Relaxed point defects in TiMoN2 (P63/mmc)

Each is one defect in a periodic cell, named by the atoms that it adds and removes. Nearby atoms may have rearranged, and its site needn't be the most stable one. Unless it was free, the lattice is the bulk crystal's, which may come from another functional.

One N vacancy (Mo24N47Ti24), relaxed in r2SCAN:
95
Lattice="-8.7758 -5.0667 0 8.7758 -5.0667 0 0 0 10.5082" pbc="T T T"
Ti 0 -10.092 0.06
Ti -1.427 -7.621 0.06
Ti 1.427 -7.621 0.06
N -2.937 -8.433 1.282
N 2.937 -8.433 1.282
N -4.389 -5.911 1.282
N -1.479 -5.907 1.282
N 1.479 -5.907 1.282
N 4.389 -5.911 1.282
N -2.925 -3.378 1.285
N 0 -3.379 1.282
N 2.925 -3.378 1.285
N -1.458 -0.861 1.282
N 1.458 -0.861 1.282
Mo -5.85 -6.744 2.624
Mo -2.937 -6.749 2.639
Mo 0 -6.698 2.569
Mo 2.937 -6.749 2.639
Mo 5.85 -6.744 2.624
Mo -7.263 -4.251 2.569
Mo 7.263 -4.251 2.569
Mo -4.398 -4.228 2.624
Mo -1.452 -4.228 2.624
Mo 1.452 -4.228 2.624
Mo 4.398 -4.228 2.624
Mo 0 -1.702 2.639
N 0 -8.445 3.794
N -2.958 -8.406 3.984
N 2.958 -8.406 3.984
N -4.408 -5.9 3.991
N -1.512 -5.902 3.984
N 1.512 -5.902 3.984
N 4.408 -5.9 3.991
N -2.925 -3.378 3.967
N 0 -3.401 3.991
N 2.925 -3.378 3.967
N -1.446 -0.892 3.984
N 1.446 -0.892 3.984
Ti 0 -10.098 5.218
Ti -1.432 -7.618 5.218
Ti 1.432 -7.618 5.218
Ti 0 -5.112 5.25
Ti -5.89 -5.044 5.25
Ti 5.89 -5.044 5.25
Ti -4.397 -7.584 5.26
Ti 4.397 -7.584 5.26
Ti -2.944 -5.067 5.26
Ti 2.944 -5.067 5.26
Ti -1.453 -2.549 5.26
Ti 1.453 -2.549 5.26
N -1.451 -9.283 6.538
N 1.451 -9.283 6.538
N -2.912 -6.763 6.536
N 0 -6.769 6.538
N 2.912 -6.763 6.536
N -4.398 -4.214 6.533
N -1.465 -4.235 6.533
N 1.465 -4.235 6.533
N 4.398 -4.214 6.533
N -2.913 -1.684 6.533
N 0 -1.674 6.536
N 2.913 -1.684 6.533
Mo 0 -8.445 7.893
Mo -7.305 -5.893 7.891
Mo -4.396 -5.907 7.871
Mo -1.443 -5.913 7.891
Mo 1.443 -5.913 7.891
Mo 4.396 -5.907 7.871
Mo 7.305 -5.893 7.891
Mo -5.862 -3.394 7.891
Mo -2.925 -3.378 7.883
Mo 0 -3.387 7.871
Mo 2.925 -3.378 7.883
Mo 5.862 -3.394 7.891
N -1.456 -9.285 9.245
N 1.456 -9.285 9.245
N -5.838 -6.76 9.247
N -2.906 -6.767 9.239
N 0 -6.764 9.245
N 2.906 -6.767 9.239
N 5.838 -6.76 9.247
N -4.378 -4.231 9.247
N -1.46 -4.209 9.247
N 1.46 -4.209 9.247
N 4.378 -4.231 9.247
N 0 -1.667 9.239
Ti -4.389 -7.589 10.504
Ti 4.389 -7.589 10.504
Ti -5.87 -5.056 10.507
Ti -2.935 -5.071 10.504
Ti 0 -5.089 10.507
Ti 2.935 -5.071 10.504
Ti 5.87 -5.056 10.507
Ti -1.454 -2.54 10.504
Ti 1.454 -2.54 10.504
